Relaxed structures from a DFT study of Ge on Mo's site at the 1/2⟨111⟩ 71° mixed dislocation in Mo (Im-3m)

They can include metastable forms and reference structures, such as a clean host or a free molecule. Learned potentials proposed many of the starting structures, and made any amorphous part.

The defect in the dipole's cell (GeMo608), relaxed in PBEsol with the first 414 atoms held:
609
Lattice="37.2058 0 -0.4518 1.2365 31.0146 0.4354 0 0 8.1315" pbc="T T T"
Mo 36.503 13.11 -0.17
Mo 25.064 1.937 -0.149
Mo 32.927 1.933 -0.083
Mo 28.993 4.07 -0.117
Mo 36.82 4.25 -0.085
Mo 21.181 4.267 -0.144
Mo 25.13 6.333 -0.12
Mo 32.86 6.316 -0.112
Mo 17.371 6.608 -0.111
Mo 28.992 8.49 -0.117
Mo 36.648 8.634 -0.127
Mo 21.357 8.67 -0.1
Mo 32.789 10.741 -0.128
Mo 25.204 10.775 -0.101
Mo 21.506 13.174 -0.055
Mo 13.905 9.036 0.001
Mo 17.725 11.089 -0.047
Mo 14.124 13.567 0.037
Mo 17.855 15.637 0.018
Mo 10.41 11.468 0.111
Mo 10.399 15.875 0.106
Mo 6.924 9.01 0.228
Mo 6.688 13.537 0.182
Mo 2.95 15.581 0.2
Mo 22.271 30.952 0.219
Mo 3.434 6.584 0.337
Mo 3.089 11.046 0.273
Mo 3.693 2.279 0.429
Mo 7.634 4.643 0.438
Mo 38.205 30.953 0.424
Mo 7.77 0.3 0.521
Mo 15.705 0.194 0.643
Mo 11.747 2.535 0.604
Mo 19.779 2.158 0.719
Mo 15.888 4.507 0.737
Mo 11.963 6.821 0.708
Mo 27.685 1.873 0.775
Mo 35.569 2.031 0.842
Mo 31.592 4.093 0.797
Mo 23.794 4.17 0.767
Mo 27.705 6.286 0.785
Mo 35.445 6.386 0.794
Mo 19.969 6.503 0.786
Mo 31.546 8.502 0.784
Mo 23.896 8.584 0.795
Mo 16.336 8.886 0.841
Mo 27.727 10.72 0.792
Mo 35.31 10.815 0.764
Mo 20.198 10.967 0.831
Mo 16.582 13.432 0.902
Mo 5.072 28.987 0.946
Mo 9.275 9.206 1.041
Mo 12.848 11.391 0.952
Mo 9.16 13.642 1.036
Mo 12.898 15.846 0.98
Mo 16.654 17.957 0.961
Mo 9.136 18.08 1.014
Mo 5.331 20.204 1.024
Mo 12.914 20.298 0.997
Mo 16.745 22.435 0.993
Mo 9.094 22.517 1.004
Mo 5.196 24.632 0.994
Mo 12.935 24.733 1.003
Mo 16.847 26.849 1.021
Mo 9.049 26.926 0.991
Mo 12.955 29.146 1.013
Mo 5.542 11.198 1.137
Mo 5.418 15.718 1.07
Mo 6.079 6.699 1.244
Mo 1.978 8.735 1.219
Mo 1.771 13.242 1.159
Mo 2.253 4.361 1.279
Mo 2.436 0.066 1.365
Mo 6.379 2.417 1.367
Mo 10.411 0.344 1.469
Mo 10.405 4.759 1.465
Mo 18.37 0.067 1.57
Mo 22.428 2.039 1.639
Mo 14.434 2.425 1.569
Mo 30.302 1.872 1.702
Mo 26.396 4.1 1.68
Mo 34.199 4.157 1.712
Mo 18.549 4.379 1.656
Mo 30.28 6.28 1.691
Mo 22.553 6.41 1.687
Mo 14.726 6.717 1.691
Mo 26.442 8.519 1.693
Mo 34.1 8.553 1.686
Mo 18.83 8.77 1.719
Mo 30.258 10.707 1.687
Mo 22.694 10.862 1.719
Mo 15.277 11.234 1.798
Mo 19.039 13.299 1.776
Mo 11.562 9.219 1.891
Mo 11.65 13.653 1.893
Mo 7.902 15.827 1.942
Mo 15.384 15.757 1.855
Mo 11.649 18.09 1.903
Mo 15.437 20.244 1.889
Mo 7.852 20.278 1.916
Mo 3.993 22.384 1.915
Mo 11.648 22.529 1.905
Mo 7.78 24.703 1.9
Mo 15.511 24.686 1.909
Mo 3.821 26.769 1.873
Mo 11.648 26.949 1.905
Mo 7.714 29.086 1.871
Mo 15.577 29.082 1.937
Mo 7.973 11.368 1.982
Mo 4.231 13.387 2.03
Mo 4.138 17.908 1.959
Mo 0.83 6.478 2.149
Mo 4.482 8.855 2.097
Mo 0.609 10.919 2.105
Mo 1.02 2.149 2.216
Mo 4.919 4.491 2.198
Mo 8.834 6.815 2.218
Mo 35.532 30.827 2.206
Mo 5.109 0.192 2.293
Mo 9.07 2.532 2.331
Mo 13.05 0.301 2.416
Mo 17.114 2.289 2.507
Mo 13.177 4.653 2.495
Mo 36.503 13.11 2.54
Mo 25.064 1.937 2.562
Mo 32.927 1.933 2.628
Mo 28.993 4.07 2.593
Mo 36.82 4.25 2.625
Mo 21.181 4.267 2.567
Mo 25.13 6.333 2.59
Mo 32.86 6.316 2.599
Mo 17.371 6.608 2.6
Mo 28.992 8.49 2.594
Mo 36.648 8.634 2.584
Mo 21.357 8.67 2.61
Mo 32.789 10.741 2.583
Mo 25.204 10.775 2.61
Mo 13.905 9.036 2.712
Mo 17.725 11.089 2.663
Mo 21.506 13.174 2.656
Mo 14.124 13.567 2.748
Mo 17.855 15.637 2.729
Mo 2.414 28.87 2.735
Mo 10.41 11.467 2.822
Mo 10.399 15.875 2.816
Mo 6.629 18.014 2.839
Mo 14.158 18.044 2.789
Mo 2.826 20.1 2.846
Mo 17.947 20.157 2.78
Mo 10.383 20.311 2.812
Mo 6.541 22.465 2.813
Mo 14.199 22.5 2.805
Mo 2.604 24.541 2.802
Mo 18.088 24.609 2.811
Mo 10.36 24.739 2.807
Mo 6.441 26.862 2.786
Mo 14.244 26.919 2.819
Mo 10.339 29.147 2.796
Mo 6.924 9.01 2.939
Mo 6.688 13.537 2.893
Mo 2.95 15.581 2.911
Mo 18.212 28.98 2.86
Mo 22.271 30.952 2.93
Mo 3.434 6.584 3.047
Mo 3.089 11.046 2.983
Mo 3.693 2.279 3.139
Mo 7.634 4.643 3.148
Mo 38.205 30.953 3.135
Mo 7.77 0.3 3.232
Mo 11.747 2.535 3.315
Mo 15.705 0.194 3.353
Mo 19.779 2.158 3.43
Mo 15.888 4.507 3.448
Mo 11.963 6.821 3.419
Mo 27.685 1.873 3.485
Mo 31.592 4.093 3.508
Mo 23.794 4.17 3.477
Mo 27.705 6.286 3.495
Mo 35.445 6.386 3.505
Mo 19.969 6.503 3.497
Mo 31.546 8.502 3.495
Mo 23.896 8.584 3.505
Mo 27.727 10.72 3.502
Mo 35.31 10.815 3.475
Mo 20.198 10.967 3.542
Mo 35.569 2.031 3.553
Mo 16.336 8.886 3.552
Mo 16.582 13.432 3.612
Mo 12.848 11.391 3.662
Mo 9.16 13.642 3.746
Mo 12.898 15.846 3.691
Mo 16.654 17.957 3.672
Mo 9.136 18.08 3.725
Mo 5.331 20.204 3.735
Mo 12.914 20.298 3.707
Mo 16.745 22.435 3.704
Mo 9.094 22.517 3.714
Mo 5.196 24.632 3.704
Mo 12.935 24.733 3.714
Mo 16.847 26.849 3.732
Mo 9.049 26.926 3.701
Mo 5.072 28.987 3.657
Mo 12.955 29.146 3.724
Mo 9.274 9.205 3.752
Mo 5.542 11.198 3.848
Mo 5.418 15.718 3.78
Mo 1.978 8.735 3.929
Mo 1.771 13.242 3.869
Mo 2.253 4.361 3.99
Mo 6.079 6.699 3.954
Mo 2.436 0.066 4.075
Mo 6.379 2.417 4.078
Mo 10.411 0.344 4.179
Mo 10.405 4.759 4.176
Mo 18.37 0.067 4.28
Mo 22.428 2.039 4.349
Mo 14.434 2.425 4.279
Mo 30.302 1.872 4.413
Mo 26.396 4.1 4.39
Mo 34.199 4.157 4.423
Mo 18.549 4.379 4.367
Mo 30.28 6.28 4.402
Mo 22.553 6.41 4.398
Mo 14.726 6.717 4.402
Mo 26.442 8.519 4.404
Mo 34.1 8.553 4.396
Mo 18.83 8.77 4.429
Mo 30.258 10.707 4.397
Mo 22.694 10.862 4.429
Mo 15.277 11.234 4.509
Mo 19.039 13.299 4.487
Mo 11.562 9.219 4.602
Mo 11.65 13.653 4.603
Mo 15.384 15.757 4.565
Mo 11.649 18.09 4.613
Mo 15.437 20.244 4.6
Mo 7.852 20.278 4.627
Mo 3.993 22.384 4.626
Mo 11.648 22.529 4.616
Mo 7.78 24.703 4.61
Mo 15.511 24.686 4.619
Mo 3.821 26.769 4.584
Mo 11.648 26.949 4.616
Mo 7.714 29.086 4.581
Mo 15.577 29.082 4.647
Mo 7.973 11.368 4.693
Mo 4.231 13.387 4.741
Mo 7.902 15.827 4.653
Mo 4.138 17.908 4.669
Mo 4.482 8.855 4.808
Mo 0.609 10.919 4.816
Mo 1.02 2.149 4.926
Mo 4.919 4.491 4.909
Mo 0.83 6.478 4.86
Mo 8.834 6.815 4.928
Mo 35.532 30.827 4.917
Mo 5.109 0.192 5.004
Mo 9.07 2.532 5.041
Mo 13.05 0.301 5.126
Mo 17.114 2.289 5.218
Mo 13.177 4.653 5.205
Mo 25.064 1.937 5.272
Mo 32.927 1.933 5.338
Mo 28.993 4.07 5.304
Mo 36.82 4.25 5.336
Mo 21.181 4.267 5.277
Mo 25.13 6.333 5.301
Mo 32.86 6.316 5.309
Mo 17.371 6.608 5.31
Mo 28.992 8.49 5.304
Mo 36.648 8.634 5.294
Mo 21.357 8.67 5.321
Mo 32.788 10.741 5.293
Mo 25.204 10.775 5.32
Mo 36.503 13.11 5.251
Mo 13.905 9.036 5.422
Mo 17.725 11.089 5.374
Mo 21.506 13.174 5.366
Mo 17.855 15.637 5.439
Mo 2.414 28.87 5.445
Mo 10.41 11.467 5.532
Mo 14.124 13.567 5.459
Mo 10.399 15.875 5.527
Mo 14.158 18.044 5.5
Mo 17.947 20.157 5.49
Mo 10.383 20.311 5.522
Mo 6.541 22.465 5.524
Mo 14.199 22.5 5.516
Mo 2.604 24.541 5.512
Mo 18.088 24.609 5.522
Mo 10.36 24.739 5.518
Mo 6.441 26.862 5.497
Mo 14.244 26.919 5.529
Mo 10.339 29.147 5.507
Mo 6.924 9.01 5.649
Mo 6.688 13.537 5.603
Mo 2.95 15.581 5.621
Mo 6.629 18.014 5.55
Mo 2.826 20.1 5.556
Mo 18.212 28.98 5.57
Mo 22.271 30.952 5.64
Mo 3.089 11.046 5.694
Mo 3.693 2.279 5.85
Mo 3.434 6.584 5.758
Mo 38.205 30.953 5.845
Mo 7.77 0.3 5.942
Mo 7.634 4.642 5.859
Mo 11.747 2.535 6.025
Mo 15.705 0.194 6.064
Mo 19.779 2.158 6.14
Mo 11.963 6.821 6.129
Mo 27.685 1.873 6.196
Mo 31.592 4.093 6.218
Mo 23.794 4.17 6.188
Mo 15.888 4.507 6.158
Mo 27.705 6.286 6.206
Mo 35.445 6.386 6.215
Mo 19.969 6.503 6.207
Mo 31.546 8.502 6.205
Mo 23.896 8.584 6.216
Mo 27.727 10.72 6.213
Mo 35.31 10.815 6.185
Mo 35.569 2.031 6.263
Mo 16.336 8.886 6.262
Mo 20.198 10.967 6.252
Mo 16.582 13.432 6.323
Mo 12.848 11.39 6.373
Mo 12.898 15.846 6.401
Mo 16.654 17.957 6.382
Mo 9.136 18.08 6.435
Mo 5.331 20.204 6.445
Mo 12.914 20.298 6.418
Mo 16.745 22.435 6.415
Mo 9.094 22.517 6.425
Mo 5.196 24.632 6.415
Mo 12.935 24.733 6.424
Mo 16.847 26.849 6.442
Mo 9.049 26.926 6.412
Mo 5.072 28.987 6.367
Mo 12.955 29.146 6.434
Mo 9.274 9.206 6.463
Mo 9.16 13.642 6.457
Mo 5.418 15.718 6.491
Mo 1.978 8.735 6.64
Mo 5.542 11.198 6.558
Mo 1.771 13.242 6.58
Mo 2.253 4.361 6.7
Mo 6.079 6.699 6.665
Mo 2.436 0.066 6.786
Mo 6.379 2.417 6.789
Mo 10.411 0.344 6.89
Mo 10.405 4.758 6.887
Mo 18.37 0.067 6.991
Mo 14.434 2.425 6.99
Mo 30.302 1.872 7.124
Mo 22.428 2.039 7.06
Mo 26.396 4.1 7.101
Mo 34.199 4.157 7.134
Mo 18.549 4.379 7.078
Mo 30.28 6.28 7.113
Mo 22.553 6.41 7.109
Mo 14.726 6.717 7.113
Mo 26.442 8.519 7.115
Mo 34.1 8.553 7.107
Mo 18.83 8.77 7.14
Mo 30.258 10.707 7.108
Mo 22.694 10.862 7.14
Mo 15.277 11.234 7.22
Mo 19.039 13.299 7.198
Mo 11.562 9.219 7.313
Mo 11.65 13.653 7.314
Mo 15.384 15.757 7.276
Mo 11.649 18.09 7.324
Mo 15.437 20.244 7.311
Mo 7.852 20.278 7.338
Mo 3.993 22.384 7.337
Mo 11.648 22.529 7.327
Mo 7.78 24.703 7.321
Mo 15.511 24.686 7.33
Mo 3.821 26.769 7.295
Mo 11.648 26.949 7.327
Mo 7.714 29.086 7.292
Mo 7.973 11.368 7.404
Mo 7.902 15.827 7.364
Mo 4.138 17.908 7.38
Mo 15.577 29.082 7.358
Mo 4.482 8.855 7.519
Mo 0.609 10.919 7.527
Mo 4.231 13.387 7.452
Mo 1.02 2.149 7.637
Mo 4.919 4.491 7.62
Mo 0.83 6.478 7.571
Mo 8.834 6.815 7.639
Mo 35.532 30.827 7.627
Mo 5.109 0.192 7.715
Mo 13.05 0.301 7.837
Mo 9.07 2.532 7.752
Mo 17.114 2.289 7.929
Mo 13.177 4.653 7.916
Mo 14.158 18.044 8.211
Mo 17.947 20.157 8.201
Mo 10.383 20.311 8.233
Mo 6.541 22.465 8.235
Mo 14.199 22.5 8.227
Mo 2.604 24.541 8.223
Mo 18.088 24.609 8.233
Mo 10.36 24.739 8.229
Mo 6.441 26.862 8.208
Mo 14.244 26.919 8.24
Mo 2.414 28.87 8.156
Mo 10.339 29.147 8.218
Mo 6.629 18.014 8.261
Mo 2.826 20.1 8.267
Mo 18.212 28.98 8.281
Mo 32.736 15.202 -0.156
Mo 28.993 12.929 -0.115
Mo 25.258 15.261 -0.069
Mo 21.601 17.718 0.008
Mo 21.812 22.249 0.064
Mo 25.934 24.294 0.1
Mo 22.1 26.637 0.131
Mo 26.218 28.58 0.225
Mo 30.261 26.26 0.334
Mo 30.23 30.674 0.323
Mo 34.268 28.607 0.425
Mo 34.571 24.322 0.555
Mo 35.22 15.306 0.718
Mo 35.087 19.834 0.651
Mo 31.506 12.941 0.774
Mo 23.985 13.058 0.825
Mo 27.742 15.171 0.805
Mo 31.479 17.383 0.751
Mo 27.78 19.611 0.827
Mo 31.338 21.848 0.758
Mo 20.32 15.508 0.894
Mo 24.057 17.581 0.881
Mo 24.309 22.128 0.933
Mo 20.442 20.052 0.954
Mo 1.455 22.283 1.023
Mo 20.675 24.515 0.999
Mo 1.184 26.657 0.962
Mo 1.661 17.779 1.082
Mo 28.779 24.165 1.114
Mo 24.769 26.5 1.052
Mo 20.866 28.859 1.069
Mo 24.939 30.822 1.147
Mo 28.901 28.473 1.192
Mo 32.872 30.72 1.269
Mo 33.019 26.386 1.364
Mo 36.951 28.742 1.362
Mo 37.546 19.975 1.517
Mo 37.211 24.435 1.453
Mo 37.69 15.44 1.588
Mo 33.948 17.493 1.606
Mo 33.703 22.018 1.567
Mo 26.483 12.972 1.708
Mo 34.012 13.008 1.658
Mo 30.242 15.147 1.681
Mo 26.516 17.446 1.741
Mo 30.214 19.566 1.669
Mo 26.75 21.96 1.748
Mo 22.785 15.379 1.767
Mo 19.134 17.844 1.841
Mo 22.914 19.927 1.829
Mo 19.285 22.35 1.886
Mo 23.283 24.408 1.893
Mo 19.463 26.752 1.931
Mo 27.486 26.349 2.017
Mo 23.535 28.724 1.994
Mo 27.591 30.714 2.086
Mo 31.577 28.49 2.175
Mo 31.811 24.201 2.302
Mo 35.728 26.531 2.305
Mo 36.151 22.168 2.407
Mo 36.404 17.638 2.47
Mo 32.656 19.668 2.514
Mo 28.992 12.93 2.596
Mo 32.736 15.2 2.556
Mo 25.254 15.255 2.643
Mo 28.992 17.361 2.603
Mo 29.061 21.798 2.58
Mo 21.601 17.717 2.72
Mo 25.356 19.773 2.688
Mo 21.812 22.249 2.773
Mo 25.94 24.293 2.806
Mo 22.1 26.637 2.841
Mo 26.215 28.584 2.937
Mo 30.249 26.261 3.044
Mo 30.229 30.674 3.033
Mo 34.265 28.605 3.136
Mo 34.568 24.323 3.264
Mo 35.222 15.305 3.428
Mo 35.085 19.832 3.363
Mo 31.505 12.939 3.482
Mo 23.987 13.061 3.536
Mo 27.74 15.173 3.512
Mo 31.473 17.393 3.455
Mo 27.783 19.613 3.536
Mo 31.337 21.818 3.471
Mo 20.32 15.508 3.603
Mo 24.061 17.58 3.589
Mo 24.313 22.126 3.636
Mo 20.439 20.05 3.662
Mo 1.451 22.282 3.733
Mo 20.676 24.517 3.707
Mo 1.184 26.657 3.673
Mo 1.661 17.778 3.793
Mo 28.724 24.203 3.832
Mo 24.773 26.498 3.764
Mo 20.866 28.858 3.779
Mo 28.9 28.48 3.903
Mo 24.94 30.819 3.858
Mo 32.872 30.722 3.98
Mo 33.013 26.38 4.069
Mo 36.951 28.742 4.071
Mo 37.547 19.975 4.228
Mo 37.208 24.436 4.165
Mo 37.689 15.44 4.299
Mo 33.943 17.493 4.317
Mo 33.68 22.023 4.281
Mo 26.484 12.971 4.421
Mo 34.011 13.009 4.369
Mo 30.243 15.149 4.394
Mo 30.222 19.554 4.384
Mo 22.782 15.379 4.479
Mo 26.52 17.453 4.459
Mo 22.914 19.928 4.539
Mo 26.716 21.958 4.46
Mo 19.135 17.844 4.552
Mo 19.288 22.349 4.597
Mo 23.281 24.408 4.603
Mo 19.463 26.751 4.642
Mo 27.494 26.345 4.736
Mo 23.534 28.724 4.704
Mo 27.594 30.714 4.798
Mo 31.574 28.49 4.883
Mo 31.821 24.208 5.012
Mo 35.729 26.533 5.015
Mo 36.148 22.166 5.115
Mo 36.404 17.637 5.18
Mo 32.651 19.67 5.231
Mo 28.992 12.93 5.305
Mo 32.739 15.196 5.264
Mo 28.991 17.359 5.31
Mo 29.037 21.778 5.289
Mo 25.256 15.259 5.351
Mo 21.601 17.718 5.428
Mo 25.353 19.771 5.398
Mo 21.805 22.248 5.481
Mo 25.941 24.286 5.521
Mo 22.099 26.636 5.551
Mo 26.218 28.58 5.647
Mo 30.231 30.675 5.745
Mo 30.253 26.257 5.764
Mo 34.265 28.606 5.845
Mo 34.571 24.324 5.972
Mo 35.22 15.307 6.139
Mo 35.084 19.832 6.072
Mo 31.506 12.94 6.195
Mo 23.986 13.061 6.247
Mo 27.743 15.171 6.225
Mo 31.474 17.385 6.172
Mo 31.298 21.843 6.202
Mo 20.319 15.508 6.314
Mo 24.056 17.581 6.302
Mo 27.791 19.627 6.256
Mo 24.289 22.123 6.349
Mo 20.44 20.051 6.375
Mo 1.452 22.284 6.444
Mo 20.675 24.515 6.42
Mo 1.184 26.657 6.383
Mo 1.662 17.778 6.503
Mo 28.736 24.14 6.545
Mo 24.771 26.499 6.474
Mo 20.865 28.858 6.49
Mo 28.9 28.475 6.615
Mo 24.94 30.819 6.57
Mo 32.872 30.721 6.69
Mo 33.026 26.39 6.776
Mo 36.952 28.742 6.782
Mo 37.545 19.977 6.937
Mo 37.208 24.433 6.876
Mo 37.688 15.44 7.009
Mo 33.944 17.495 7.027
Mo 33.682 22.023 6.98
Mo 26.483 12.974 7.13
Mo 34.013 13.006 7.081
Mo 30.243 15.146 7.102
Mo 30.224 19.549 7.099
Mo 22.784 15.378 7.189
Mo 26.513 17.442 7.163
Mo 22.911 19.927 7.249
Mo 26.698 21.958 7.167
Mo 19.134 17.844 7.263
Mo 19.282 22.349 7.308
Mo 23.277 24.407 7.314
Mo 27.493 26.335 7.44
Mo 19.463 26.751 7.352
Mo 23.535 28.724 7.414
Mo 27.593 30.712 7.507
Mo 31.576 28.489 7.596
Mo 31.872 24.226 7.716
Mo 35.729 26.533 7.726
Mo 36.145 22.167 7.824
Mo 36.404 17.639 7.89
Mo 32.656 19.669 7.943
Mo 28.99 17.358 8.023
Ge 29.038 21.797 7.985
Mo 25.351 19.772 8.107
